Relaxed structures from a DFT study of a Si dangling bond (backed by two O and one Si) near the interface of SiO2 on Si(110)

They can include metastable forms and reference structures, such as a clean host or a free molecule. Learned potentials proposed many of the starting structures, and made any amorphous part.

A reaction's end (ClH6O73Si152, net moment 1 μB), relaxed in r2SCAN:
232
Lattice="10.8886 0 0 0 11.5491 0 -0.1241 0.8352 31.0585" pbc="T T T"
Si 1.511 4.08 0.525
Si 1.505 0.303 0.596
Si 7.927 2.143 0.619
Si 7.956 6.071 0.635
Si 1.432 7.885 0.642
Si 2.856 6.025 0.676
Si 2.725 9.854 0.681
Si 6.623 0.199 0.828
Si 2.904 2.191 0.756
Si 6.675 4.119 0.839
Si 6.682 8.026 0.831
Si 8.067 9.919 0.795
Si 9.507 2.188 2.42
Si 0.027 4.106 2.423
Si 9.523 6.034 2.436
Si 0.017 0.287 2.475
Si 0.002 7.95 2.531
Si 9.545 9.898 2.604
Si 4.07 6.036 2.688
Si 3.994 9.875 2.671
Si 5.345 0.242 2.755
Si 4.054 2.2 2.775
Si 5.4 4.113 2.768
Si 5.385 7.988 2.755
Si 8.191 2.19 4.433
Si 8.195 6.039 4.441
Si 1.302 0.276 4.486
Si 1.295 4.123 4.456
Si 2.661 6.04 4.546
Si 1.306 7.96 4.51
Si 8.189 9.895 4.538
Si 6.825 0.265 4.56
Si 2.642 2.202 4.602
Si 6.843 4.117 4.578
Si 6.835 7.967 4.577
Si 2.644 9.892 4.561
Si -0.021 0.274 6.434
Si 9.511 2.195 6.397
Si 10.86 4.126 6.405
Si 4.071 6.042 6.442
Si 9.508 6.051 6.408
Si 4.068 9.898 6.449
Si 5.436 0.276 6.463
Si 4.07 2.203 6.472
Si 5.446 4.122 6.471
Si -0.021 7.968 6.451
Si 5.437 7.97 6.472
Si 9.519 9.897 6.467
Si 8.154 2.202 8.333
Si 1.353 4.128 8.33
Si 8.149 6.056 8.341
Si 1.361 0.278 8.354
Si 6.792 0.278 8.383
Si 2.717 2.206 8.386
Si 6.796 4.127 8.389
Si 2.722 6.05 8.368
Si 1.364 7.974 8.364
Si 6.788 7.977 8.399
Si 2.723 9.901 8.385
Si 8.149 9.901 8.375
Si 0 0.279 10.28
Si 5.437 0.282 10.306
Si 4.078 2.208 10.304
Si 9.525 2.204 10.253
Si -0.007 4.136 10.254
Si 5.441 4.132 10.308
Si 4.085 6.057 10.291
Si 9.523 6.063 10.258
Si 0.007 7.981 10.293
Si 5.441 7.984 10.329
Si 4.08 9.905 10.319
Si 9.531 9.902 10.278
Si 2.709 2.211 12.211
Si 8.167 2.207 12.179
Si 1.362 4.147 12.175
Si 6.812 4.139 12.219
Si 2.731 6.065 12.208
Si 8.169 6.069 12.187
Si 1.371 7.988 12.227
Si 8.18 9.908 12.197
Si 1.361 11.827 12.213
Si 6.812 11.824 12.214
Si 6.807 7.996 12.256
Si 2.732 9.912 12.254
Si 4.101 2.199 14.104
Si 9.565 2.213 14.068
Si 0.005 4.148 14.09
Si 5.444 4.129 14.138
Si 4.109 6.084 14.122
Si 9.53 6.08 14.102
Si 9.537 9.903 14.114
Si 0.011 11.829 14.141
Si 5.455 11.84 14.14
Si 0.015 7.992 14.156
Si 5.447 8.007 14.199
Si 4.071 9.92 14.211
Si 1.478 4.128 15.923
Si 2.788 2.189 16.033
Si 8.276 2.227 16.005
Si 6.834 4.112 16.035
Si 2.736 6.087 16.017
Si 8.118 6.073 15.981
Si 8.122 9.913 15.984
Si 6.868 11.887 16.023
Si 1.322 7.994 16.132
Si 1.352 11.864 16.089
Si 6.739 8.004 16.184
Si 2.705 9.92 16.169
Si 0.204 4.187 17.83
Si 9.537 5.941 17.816
Si 9.673 2.328 17.932
Si 4.064 6.009 17.948
Si 9.413 9.996 17.905
Si 5.536 11.877 17.945
Si 4.15 2.219 17.957
Si 5.494 4.138 17.978
Si 10.687 7.989 17.975
Si -0.006 11.811 18.037
Si 4.1 10.062 18.107
Si 5.313 7.969 18.163
O 8.625 2.767 19.134
O 8.622 5.517 19.128
H 3.272 2.199 19.165
O 8.386 10.189 19.174
O 1.062 4.289 19.251
O 3.145 5.921 19.314
O 6.396 4.138 19.368
O 0.902 11.512 19.382
O 6.359 11.818 19.375
O 3.379 10.621 19.502
O 6.08 7.653 19.607
Si 7.977 4.143 19.708
Si 1.941 5.288 20.176
Si 0.568 7.974 20.16
Si 7.381 10.889 20.216
Si 1.966 10.696 20.296
O 1.634 9.124 20.51
O 1.038 6.525 20.71
Si 6.091 8.198 21.127
O 6.649 9.716 21.062
Cl 9.812 8.555 21.22
O 8.281 4.133 21.269
O 8.101 11.863 21.288
O 2.494 4.486 21.447
O 1.951 11.412 21.736
O 4.603 8.257 21.784
O 6.93 7.22 22.132
O 4.939 3.947 22.346
O 3.08 2.067 22.355
Si 3.346 3.655 22.512
Si 8.71 4.573 22.744
Si 7.693 0.802 22.778
O 6.593 1.977 22.75
Si 2.073 0.945 22.938
O 9.132 6.135 22.863
O 9.96 3.692 23.238
Si 8.038 7.244 23.334
H 0.734 7.464 23.312
O 0.691 1.652 23.401
Si 6.067 3.367 23.37
Si 4.39 8.342 23.39
O 9.014 1.253 23.564
O 7.352 4.318 23.608
O 8.336 8.831 23.576
O 6.995 11.147 23.565
O 3.114 9.246 23.751
Si 10.202 2.26 23.959
O 2.919 4.024 24.039
O 4.089 6.856 23.984
O 5.728 8.961 24.074
Si 7.15 9.718 24.256
O 2.668 11.754 24.254
H 0.35 9.222 24.386
O 0.733 10.061 24.659
O 5.319 3.218 24.809
Si 2.336 10.245 24.762
O 7.743 6.779 24.88
Si 3.883 3.771 25.329
Si 3.592 6.677 25.523
O 10.129 2.499 25.569
O 1.987 6.924 25.633
O 7.502 9.963 25.811
O 10.256 7.108 25.884
O 9.053 4.837 26.126
O 4.003 5.21 26.072
Si 8.78 6.43 26.079
H 6.546 0.732 26.341
O 3.244 2.663 26.297
O 2.834 9.998 26.289
O 4.346 7.828 26.36
Si 9.458 3.396 26.739
Si 0.771 7.007 26.694
Si 6.687 10.917 26.848
Si 4.022 9.24 27.085
O 5.249 10.26 27.076
O 8.121 2.755 27.404
O 8.142 7.011 27.441
O 1.365 1.281 27.562
Si 2.636 2.258 27.724
O 0.849 5.73 27.659
O 0.963 8.279 27.657
O 10.467 3.546 28
O 7.447 10.917 28.275
O 9.854 12.021 28.337
O 2.165 3.607 28.494
O 9.648 9.421 28.495
O 3.725 1.46 28.622
Si 0.78 4.438 28.6
O 3.786 8.814 28.635
O 7.37 4.921 28.702
Si 0.532 12.101 28.735
O 5.919 2.811 28.842
Si 7.443 3.322 28.763
Si 7.405 6.52 28.782
Si 0.324 9.159 28.833
O 5.893 7.108 28.852
O 1.092 10.587 28.901
Si 8.915 10.813 28.887
Si 4.738 7.947 29.626
Si 4.793 2.036 29.689
O 8.295 2.883 30.084
O 0.545 4.848 30.148
O 8.284 6.957 30.085
O 0.674 1.313 30.162
O 0.458 8.485 30.296
O 3.772 6.936 30.444
O 8.868 10.891 30.497
O 5.512 0.874 30.551
O 5.497 8.968 30.623
H 3.541 10.693 30.596
O 4.002 3.027 30.694
H 5.597 5.012 30.762

A reaction's end (ClH5O73Si152), relaxed in r2SCAN:
231
Lattice="10.8886 0 0 0 11.5491 0 -0.1241 0.8352 31.0585" pbc="T T T"
Si 1.505 4.08 0.537
Si 1.497 0.301 0.608
Si 7.921 2.142 0.631
Si 7.949 6.07 0.648
Si 2.851 6.024 0.69
Si 1.426 7.883 0.655
Si 2.718 9.852 0.693
Si 6.617 0.198 0.84
Si 2.897 2.189 0.767
Si 6.674 8.025 0.845
Si 8.06 9.917 0.809
Si 6.669 4.117 0.852
Si 9.5 2.187 2.432
Si 0.021 4.105 2.435
Si 9.517 6.033 2.449
Si 0.011 0.286 2.488
Si -0.005 7.949 2.544
Si 9.539 9.896 2.618
Si 4.064 6.034 2.702
Si 3.988 9.874 2.684
Si 5.339 0.241 2.767
Si 4.047 2.199 2.786
Si 5.394 4.112 2.781
Si 5.378 7.987 2.768
Si 8.184 2.189 4.446
Si 1.296 0.275 4.5
Si 1.288 4.122 4.469
Si 8.189 6.038 4.455
Si 1.3 7.959 4.525
Si 6.818 0.265 4.573
Si 2.636 2.201 4.615
Si 6.837 4.116 4.591
Si 2.654 6.039 4.56
Si 6.829 7.966 4.591
Si 2.638 9.892 4.575
Si 8.182 9.894 4.552
Si 10.861 0.274 6.448
Si 9.505 2.195 6.411
Si 10.854 4.125 6.419
Si 9.502 6.05 6.422
Si 5.43 0.276 6.476
Si 4.064 2.203 6.486
Si 5.439 4.122 6.485
Si 4.065 6.042 6.457
Si 5.431 7.969 6.486
Si 10.861 7.968 6.465
Si 4.062 9.897 6.463
Si 9.513 9.896 6.481
Si 8.148 2.202 8.347
Si 1.347 4.128 8.344
Si 1.355 0.277 8.368
Si 6.785 0.278 8.397
Si 2.711 2.205 8.4
Si 6.79 4.127 8.403
Si 2.716 6.049 8.382
Si 8.144 6.056 8.355
Si 1.357 7.974 8.38
Si 6.782 7.977 8.413
Si 2.717 9.901 8.399
Si 8.143 9.901 8.39
Si -0.006 0.279 10.295
Si 5.432 0.282 10.319
Si 4.072 2.208 10.318
Si 9.519 2.204 10.267
Si -0.013 4.136 10.269
Si 5.435 4.132 10.323
Si 4.079 6.058 10.306
Si 9.517 6.063 10.273
Si 0.001 7.981 10.309
Si 5.435 7.984 10.344
Si 4.074 9.905 10.333
Si 9.525 9.902 10.294
Si 2.703 2.211 12.226
Si 8.16 2.207 12.194
Si 1.357 4.148 12.19
Si 6.806 4.139 12.234
Si 2.726 6.065 12.223
Si 8.163 6.069 12.202
Si 1.364 7.988 12.245
Si 8.174 9.908 12.214
Si 1.355 11.827 12.227
Si 6.806 11.824 12.229
Si 6.801 7.996 12.271
Si 2.726 9.912 12.269
Si 4.095 2.199 14.119
Si 9.561 2.215 14.082
Si 0.001 4.149 14.105
Si 4.102 6.084 14.138
Si 9.525 6.081 14.117
Si 9.531 9.902 14.133
Si 5.437 4.13 14.153
Si 0.01 7.992 14.176
Si 5.44 8.008 14.214
Si 4.064 9.92 14.227
Si 0.005 11.83 14.155
Si 5.449 11.84 14.155
Si 1.472 4.128 15.939
Si 2.782 2.189 16.049
Si 8.273 2.229 16.019
Si 6.828 4.113 16.05
Si 2.729 6.088 16.034
Si 8.111 6.075 15.996
Si 8.118 9.913 16.005
Si 6.867 11.889 16.034
Si 1.345 11.864 16.103
Si 1.315 7.994 16.156
Si 6.732 8.006 16.199
Si 2.698 9.92 16.186
Si 0.196 4.189 17.846
Si 9.528 5.941 17.832
Si 9.668 2.328 17.948
Si 9.409 9.991 17.928
Si 4.147 2.218 17.971
Si 5.488 4.139 17.992
Si 4.058 6.01 17.964
Si 10.68 7.985 18.003
Si 5.538 11.88 17.955
Si 4.1 10.069 18.118
Si -0.013 11.809 18.051
Si 5.305 7.97 18.177
O 8.613 5.517 19.144
H 3.27 2.198 19.18
O 8.62 2.767 19.15
O 8.391 10.174 19.206
O 1.05 4.297 19.268
O 3.139 5.919 19.33
O 6.388 4.136 19.382
O 0.902 11.511 19.391
O 6.367 11.815 19.382
O 3.389 10.645 19.513
O 6.074 7.656 19.622
Si 7.969 4.143 19.723
Si 1.936 5.289 20.194
Si 0.574 7.978 20.189
Si 7.379 10.886 20.234
Si 1.971 10.699 20.301
O 1.663 9.12 20.493
O 1.043 6.529 20.739
Si 6.081 8.2 21.142
O 6.638 9.718 21.08
O 8.271 4.134 21.284
Cl 9.865 8.591 21.297
O 8.094 11.861 21.308
O 2.489 4.476 21.458
O 1.944 11.408 21.744
O 4.592 8.256 21.798
O 6.921 7.221 22.146
O 3.077 2.059 22.372
O 4.932 3.945 22.361
Si 3.34 3.648 22.525
Si 7.686 0.801 22.797
O 6.587 1.979 22.769
Si 8.702 4.575 22.758
Si 2.063 0.938 22.947
O 9.124 6.137 22.876
O 9.952 3.692 23.251
Si 8.028 7.244 23.347
O 0.684 1.652 23.409
Si 6.061 3.368 23.386
Si 4.375 8.339 23.402
O 9.007 1.252 23.582
O 7.346 4.32 23.625
O 8.319 8.831 23.594
O 6.985 11.15 23.585
O 3.091 9.231 23.765
Si 10.196 2.26 23.971
O 4.084 6.851 23.997
O 2.909 4.018 24.051
O 5.709 8.966 24.088
Si 7.133 9.718 24.272
O 2.65 11.741 24.264
H 0.279 9.223 24.597
O 0.712 10.077 24.661
O 5.311 3.222 24.826
Si 2.317 10.235 24.775
O 7.735 6.778 24.894
Si 3.871 3.768 25.342
Si 3.579 6.675 25.532
O 10.126 2.501 25.581
O 1.974 6.929 25.635
O 7.486 9.959 25.828
O 10.249 7.118 25.891
O 9.056 4.841 26.14
O 3.983 5.207 26.086
Si 8.774 6.432 26.091
O 3.236 2.658 26.309
O 2.817 9.984 26.302
H 6.535 0.73 26.362
O 4.335 7.822 26.374
Si 0.763 7.002 26.703
Si 9.454 3.397 26.751
Si 6.673 10.914 26.866
Si 4.01 9.234 27.098
O 5.231 10.26 27.089
O 8.114 2.758 27.413
O 8.139 7.012 27.455
O 1.356 1.277 27.576
Si 2.628 2.253 27.736
O 0.841 5.722 27.662
O 0.952 8.273 27.67
O 10.46 3.542 28.016
O 7.435 10.909 28.291
O 9.844 12.016 28.349
O 2.159 3.604 28.506
O 9.639 9.416 28.507
O 3.718 1.457 28.635
Si 0.774 4.435 28.611
O 3.776 8.809 28.649
O 7.362 4.921 28.712
Si 0.522 12.097 28.748
Si 7.436 3.322 28.774
Si 7.399 6.52 28.795
Si 0.316 9.154 28.846
O 5.912 2.809 28.853
O 5.888 7.109 28.863
O 1.082 10.583 28.912
Si 8.905 10.808 28.9
Si 4.732 7.945 29.639
Si 4.787 2.034 29.7
O 8.288 2.884 30.095
O 8.278 6.956 30.098
O 0.663 1.308 30.175
O 0.541 4.852 30.158
O 0.451 8.481 30.309
O 3.767 6.933 30.459
O 8.861 10.886 30.51
O 5.506 0.872 30.563
O 5.489 8.967 30.636
H 3.534 10.692 30.609
O 3.995 3.025 30.705
H 5.591 5.011 30.775

A reaction's end (ClH6O73Si152, net moment 1 μB), relaxed in HSE06:
232
Lattice="10.8886 0 0 0 11.5491 0 -0.1241 0.8352 31.0585" pbc="T T T"
Si 1.512 4.059 0.54
Si 1.54 0.291 0.641
Si 7.942 2.134 0.649
Si 2.852 6.003 0.715
Si 7.963 6.062 0.65
Si 1.447 7.876 0.66
Si 2.745 9.838 0.724
Si 6.625 0.196 0.849
Si 2.923 2.186 0.791
Si 8.064 9.913 0.809
Si 6.69 4.108 0.864
Si 6.687 8.011 0.856
Si 9.513 2.171 2.447
Si 0.027 4.089 2.435
Si 0.023 0.271 2.495
Si 9.529 6.019 2.45
Si 0.003 7.937 2.539
Si 9.547 9.884 2.617
Si 4.073 6.021 2.718
Si 4.006 9.861 2.708
Si 5.351 0.231 2.777
Si 4.071 2.194 2.803
Si 5.412 4.106 2.792
Si 5.389 7.973 2.779
Si 1.304 0.26 4.503
Si 8.192 2.174 4.451
Si 1.295 4.107 4.467
Si 8.2 6.024 4.453
Si 1.305 7.944 4.52
Si 6.83 0.249 4.577
Si 2.641 2.187 4.616
Si 6.851 4.103 4.599
Si 2.658 6.024 4.567
Si 6.84 7.949 4.595
Si 2.643 9.876 4.583
Si 8.191 9.878 4.552
Si -0.024 0.256 6.445
Si 9.511 2.178 6.41
Si 10.858 4.108 6.413
Si 9.509 6.033 6.417
Si 5.433 0.257 6.469
Si 4.069 2.185 6.482
Si 5.442 4.105 6.481
Si 4.069 6.025 6.457
Si -0.024 7.951 6.456
Si 5.435 7.951 6.483
Si 4.068 9.879 6.462
Si 9.518 9.879 6.481
Si 8.147 2.182 8.336
Si 1.35 4.108 8.335
Si 8.142 6.035 8.342
Si 1.357 0.256 8.36
Si 6.787 0.258 8.385
Si 2.711 2.185 8.391
Si 6.79 4.107 8.395
Si 2.716 6.03 8.375
Si 1.359 7.954 8.366
Si 6.784 7.957 8.407
Si 2.717 9.88 8.389
Si 8.143 9.881 8.386
Si 9.518 2.182 10.25
Si 4.069 2.184 10.306
Si -0.016 4.114 10.254
Si 5.428 4.11 10.309
Si 4.076 6.036 10.296
Si 9.515 6.04 10.254
Si -0.004 7.958 10.287
Si 5.433 7.961 10.334
Si 4.072 9.882 10.317
Si 9.522 9.879 10.29
Si -0.011 11.805 10.28
Si 5.427 11.808 10.299
Si 2.692 2.186 12.206
Si 8.152 2.183 12.167
Si 1.351 4.124 12.173
Si 6.8 4.114 12.213
Si 2.717 6.043 12.207
Si 8.156 6.043 12.176
Si 1.354 7.963 12.218
Si 2.715 9.886 12.241
Si 8.169 9.882 12.212
Si 1.347 11.8 12.208
Si 6.802 11.798 12.2
Si 6.798 7.971 12.258
Si 9.548 2.188 14.049
Si 4.086 2.172 14.092
Si -0.009 4.12 14.085
Si 5.426 4.103 14.126
Si 4.097 6.06 14.115
Si 9.515 6.053 14.085
Si -0.004 7.963 14.142
Si 9.517 9.874 14.14
Si -0.012 11.804 14.129
Si 5.434 11.81 14.109
Si 5.434 7.984 14.195
Si 4.052 9.891 14.191
Si 1.472 4.098 15.914
Si 2.779 2.156 16.023
Si 8.252 2.199 15.977
Si 6.816 4.086 16.017
Si 8.095 6.049 15.953
Si 2.719 6.061 16.003
Si 8.105 9.89 16.026
Si 6.843 11.856 15.984
Si 1.291 7.955 16.115
Si 2.661 9.884 16.123
Si 1.333 11.839 16.066
Si 6.721 7.977 16.184
Si 0.186 4.179 17.812
Si 9.514 5.925 17.779
Si 4.149 2.171 17.943
Si 9.662 2.311 17.887
Si 4.042 5.964 17.937
Si 9.421 9.961 17.948
Si 5.501 11.803 17.887
Si 5.481 4.098 17.962
Si 10.67 7.956 17.979
Si -0.02 11.801 18.013
Si 5.265 7.938 18.141
Si 4.038 10.008 18.052
H 3.27 2.157 19.148
O 8.605 2.741 19.08
O 8.587 5.494 19.079
O 1.011 4.309 19.246
O 3.13 5.873 19.301
O 8.523 10.109 19.328
O 6.391 11.66 19.262
O 6.384 4.103 19.352
O 0.903 11.568 19.358
O 3.308 10.505 19.459
O 5.981 7.689 19.624
Si 7.969 4.113 19.659
Si 1.911 5.288 20.171
Si 0.414 7.948 20.233
Si 7.399 10.85 20.214
Si 1.915 10.688 20.268
O 1.449 9.163 20.523
O 1.058 6.538 20.735
Si 6.01 8.225 21.14
O 6.677 9.697 21.097
O 8.327 4.097 21.212
O 7.988 11.948 21.239
O 2.453 4.466 21.435
O 2.011 11.455 21.684
O 4.537 8.359 21.815
O 6.804 7.206 22.149
O 4.909 4 22.332
O 3.086 2.089 22.378
Cl 10.337 10.27 22.39
Si 3.324 3.679 22.509
Si 7.648 0.87 22.741
Si 8.716 4.604 22.67
O 9.074 6.193 22.744
O 6.51 2.003 22.757
Si 2.058 0.967 22.907
H 9.328 9.535 22.861
O 9.98 3.787 23.229
O 0.655 1.677 23.335
Si 6.043 3.422 23.343
Si 7.938 7.197 23.312
Si 4.327 8.406 23.42
O 8.954 1.395 23.498
O 7.347 4.362 23.519
O 8.242 8.804 23.519
O 7.036 11.176 23.542
O 3.074 9.306 23.837
Si 10.191 2.33 23.915
O 2.909 4.05 24.037
O 4.053 6.909 23.987
O 5.681 9.018 24.095
Si 7.099 9.756 24.246
O 2.591 11.779 24.246
H 0.247 10.002 24.333
O 5.331 3.3 24.797
O 7.735 6.767 24.866
Si 2.362 10.307 24.898
O 0.806 9.964 25.119
Si 3.881 3.806 25.319
O 10.12 2.532 25.53
Si 3.543 6.696 25.517
O 1.943 6.908 25.616
O 7.527 9.986 25.775
O 10.218 7.109 25.918
O 9.012 4.835 26.131
O 3.983 5.239 26.061
Si 8.755 6.427 26.093
O 3.277 2.678 26.282
H 6.407 12.212 26.329
O 4.288 7.83 26.374
O 3.014 10.146 26.37
Si 9.467 3.406 26.732
Si 0.75 7.039 26.692
Si 6.719 10.888 26.869
Si 4.071 9.219 27.162
O 5.405 10.077 27.25
O 8.158 2.746 27.434
O 8.085 7.011 27.436
O 1.418 1.299 27.584
O 0.987 8.309 27.647
Si 2.676 2.293 27.718
O 0.836 5.785 27.691
O 10.505 3.572 27.962
O 7.551 11.009 28.234
O 9.932 12.05 28.392
O 2.195 3.654 28.455
O 9.698 9.453 28.522
O 3.771 1.509 28.614
Si 0.802 4.466 28.588
O 7.423 4.912 28.729
O 3.769 8.758 28.686
Si 7.487 3.317 28.797
Si 7.399 6.508 28.803
Si 0.374 9.177 28.84
Si 0.61 12.111 28.766
O 5.961 2.826 28.889
O 5.877 7.056 28.888
O 1.155 10.595 28.92
Si 8.979 10.849 28.91
Si 4.816 2.058 29.712
Si 4.737 7.903 29.67
O 8.329 2.881 30.122
O 8.276 6.965 30.097
O 0.758 1.313 30.191
O 0.575 4.825 30.15
O 0.505 8.493 30.297
O 3.782 6.899 30.5
O 8.86 10.897 30.513
O 5.514 0.886 30.573
O 5.506 8.931 30.648
H 3.567 10.682 30.645
O 4.003 3.031 30.714
H 5.613 4.991 30.788

A reaction's end (ClH6O73Si152, net moment 1 μB), relaxed in HSE06:
232
Lattice="10.8886 0 0 0 11.5491 0 -0.1241 0.8352 31.0585" pbc="T T T"
Si 1.512 4.073 0.533
Si 1.517 0.295 0.629
Si 7.931 2.14 0.648
Si 2.857 6.018 0.693
Si 7.957 6.066 0.656
Si 1.439 7.88 0.658
Si 2.732 9.846 0.714
Si 6.619 0.2 0.845
Si 2.908 2.188 0.779
Si 8.058 9.916 0.809
Si 6.68 4.114 0.864
Si 6.681 8.017 0.857
Si 9.51 2.182 2.441
Si 0.027 4.1 2.43
Si 0.018 0.28 2.494
Si 9.526 6.027 2.451
Si 0 7.945 2.538
Si 9.545 9.893 2.612
Si 4.072 6.027 2.703
Si 3.999 9.869 2.698
Si 5.345 0.237 2.773
Si 4.061 2.197 2.792
Si 5.404 4.109 2.789
Si 5.384 7.98 2.776
Si 8.193 2.183 4.447
Si 1.304 0.269 4.498
Si 1.295 4.116 4.461
Si 8.198 6.032 4.45
Si 1.306 7.953 4.515
Si 8.19 9.887 4.545
Si 6.829 0.258 4.571
Si 2.641 2.196 4.611
Si 6.849 4.111 4.592
Si 2.659 6.033 4.554
Si 6.839 7.959 4.589
Si 2.643 9.885 4.577
Si -0.021 0.267 6.44
Si 9.514 2.188 6.404
Si 10.861 4.119 6.408
Si 4.073 6.035 6.444
Si 9.512 6.043 6.411
Si 5.437 0.269 6.466
Si 4.072 2.196 6.474
Si 5.445 4.115 6.475
Si -0.021 7.961 6.451
Si 5.438 7.961 6.477
Si 4.072 9.89 6.455
Si 9.522 9.889 6.47
Si 8.154 2.194 8.333
Si 1.356 4.12 8.326
Si 8.149 6.047 8.337
Si 1.365 0.269 8.352
Si 6.793 0.27 8.382
Si 2.718 2.197 8.382
Si 6.798 4.119 8.387
Si 2.723 6.041 8.365
Si 1.367 7.966 8.357
Si 6.79 7.968 8.399
Si 2.725 9.893 8.384
Si 8.149 9.892 8.373
Si 9.528 2.195 10.247
Si -0.006 4.127 10.245
Si 9.526 6.054 10.246
Si 4.08 2.198 10.295
Si 5.44 4.122 10.3
Si 4.086 6.048 10.284
Si 0.007 7.972 10.278
Si 5.441 7.974 10.326
Si 4.083 9.896 10.311
Si 9.533 9.893 10.27
Si 0.001 11.819 10.272
Si 5.438 11.822 10.299
Si 2.707 2.2 12.196
Si 8.168 2.197 12.168
Si 1.362 4.136 12.164
Si 6.816 4.129 12.202
Si 2.729 6.055 12.195
Si 8.17 6.059 12.168
Si 1.372 7.979 12.206
Si 6.811 7.986 12.247
Si 2.732 9.902 12.239
Si 8.181 9.898 12.186
Si 1.362 11.816 12.199
Si 6.816 11.814 12.203
Si 4.105 2.188 14.078
Si 9.563 2.199 14.056
Si 0.002 4.135 14.075
Si 5.444 4.12 14.111
Si 4.114 6.075 14.1
Si 9.532 6.07 14.076
Si 0.014 7.981 14.126
Si 9.535 9.892 14.102
Si 0.01 11.818 14.122
Si 5.456 11.829 14.122
Si 5.451 7.998 14.187
Si 4.076 9.909 14.188
Si 1.487 4.117 15.896
Si 8.117 6.065 15.948
Si 2.795 2.179 16.003
Si 8.267 2.21 15.989
Si 6.84 4.1 15.997
Si 2.742 6.075 15.991
Si 8.118 9.903 15.971
Si 6.852 11.869 16.015
Si 1.329 7.981 16.086
Si 2.704 9.907 16.132
Si 1.361 11.856 16.058
Si 6.74 7.992 16.173
Si 0.21 4.188 17.799
Si 9.543 5.937 17.772
Si 4.152 2.204 17.926
Si 9.676 2.333 17.901
Si 5.509 4.114 17.936
Si 4.077 5.979 17.917
Si 10.699 7.987 17.918
Si 9.425 10.005 17.88
Si 5.506 11.842 17.935
Si -0.001 11.824 17.995
Si 4.066 10.022 18.088
Si 5.307 7.946 18.151
H 3.27 2.206 19.128
O 8.658 2.766 19.126
O 8.627 5.505 19.075
O 1.052 4.299 19.225
O 8.423 10.239 19.16
O 6.414 4.114 19.319
O 3.176 5.86 19.287
O 0.893 11.559 19.355
O 6.334 11.781 19.357
O 3.293 10.498 19.481
O 6.046 7.645 19.609
Si 7.989 4.141 19.674
Si 1.955 5.273 20.148
Si 0.53 7.941 20.112
Si 7.383 10.887 20.197
Si 1.899 10.698 20.284
O 1.425 9.184 20.588
O 1.097 6.541 20.674
Cl 9.616 8.265 20.995
O 6.679 9.695 21.032
Si 6.089 8.193 21.127
O 8.271 4.164 21.238
O 8.073 11.876 21.273
O 2.474 4.469 21.43
O 1.937 11.44 21.709
O 4.611 8.282 21.797
O 6.917 7.217 22.143
O 4.914 3.936 22.331
O 3.051 2.071 22.37
Si 3.323 3.656 22.508
H 10.302 10.539 22.481
O 6.567 1.97 22.746
Si 8.683 4.571 22.725
Si 7.665 0.798 22.767
Si 2.041 0.949 22.93
O 9.115 6.121 22.887
O 9.921 3.672 23.211
Si 8.03 7.24 23.344
O 0.648 1.634 23.39
Si 6.041 3.361 23.355
Si 4.402 8.354 23.403
O 6.977 11.13 23.534
O 8.981 1.241 23.566
O 7.322 4.315 23.577
O 8.346 8.828 23.553
O 3.146 9.279 23.764
Si 10.165 2.257 23.952
O 2.905 4.034 24.031
O 4.078 6.872 23.986
O 5.749 8.944 24.09
H 0.261 9.731 24.088
Si 7.164 9.714 24.244
O 2.605 11.737 24.241
O 5.298 3.214 24.793
Si 2.352 10.233 24.802
O 7.739 6.796 24.892
O 0.782 9.867 24.88
Si 3.869 3.775 25.318
Si 3.574 6.676 25.518
O 10.098 2.509 25.557
O 1.975 6.906 25.627
O 7.543 9.99 25.783
O 10.241 7.088 25.914
O 9.011 4.833 26.129
O 4.002 5.21 26.055
Si 8.766 6.429 26.095
H 6.529 0.722 26.341
O 3.232 2.668 26.287
O 2.897 10.039 26.313
O 4.325 7.816 26.369
Si 9.451 3.407 26.742
Si 0.768 7.025 26.691
Si 6.719 10.909 26.84
Si 4.053 9.23 27.102
O 5.312 10.201 27.09
O 8.137 2.754 27.44
O 8.123 7.005 27.456
O 1.383 1.286 27.593
Si 2.647 2.274 27.726
O 0.862 5.767 27.685
O 0.977 8.296 27.653
O 10.486 3.575 27.975
O 7.49 10.926 28.255
O 9.884 12.021 28.376
O 2.175 3.628 28.481
O 9.675 9.424 28.522
O 3.751 1.493 28.616
Si 0.793 4.459 28.595
O 3.811 8.811 28.65
O 7.393 4.919 28.738
Si 7.464 3.324 28.798
Si 7.407 6.516 28.806
Si 0.352 9.161 28.841
Si 0.56 12.098 28.765
O 5.94 2.823 28.883
O 5.893 7.088 28.881
O 1.119 10.587 28.921
Si 8.938 10.813 28.903
Si 4.744 7.937 29.648
Si 4.8 2.051 29.706
O 8.31 2.888 30.12
O 8.28 6.96 30.109
O 0.702 1.3 30.192
O 0.562 4.836 30.152
O 0.491 8.485 30.301
O 3.768 6.937 30.463
O 8.846 10.882 30.508
O 5.506 0.885 30.572
O 5.503 8.95 30.648
H 3.552 10.688 30.634
O 3.994 3.027 30.709
H 5.599 5.004 30.791
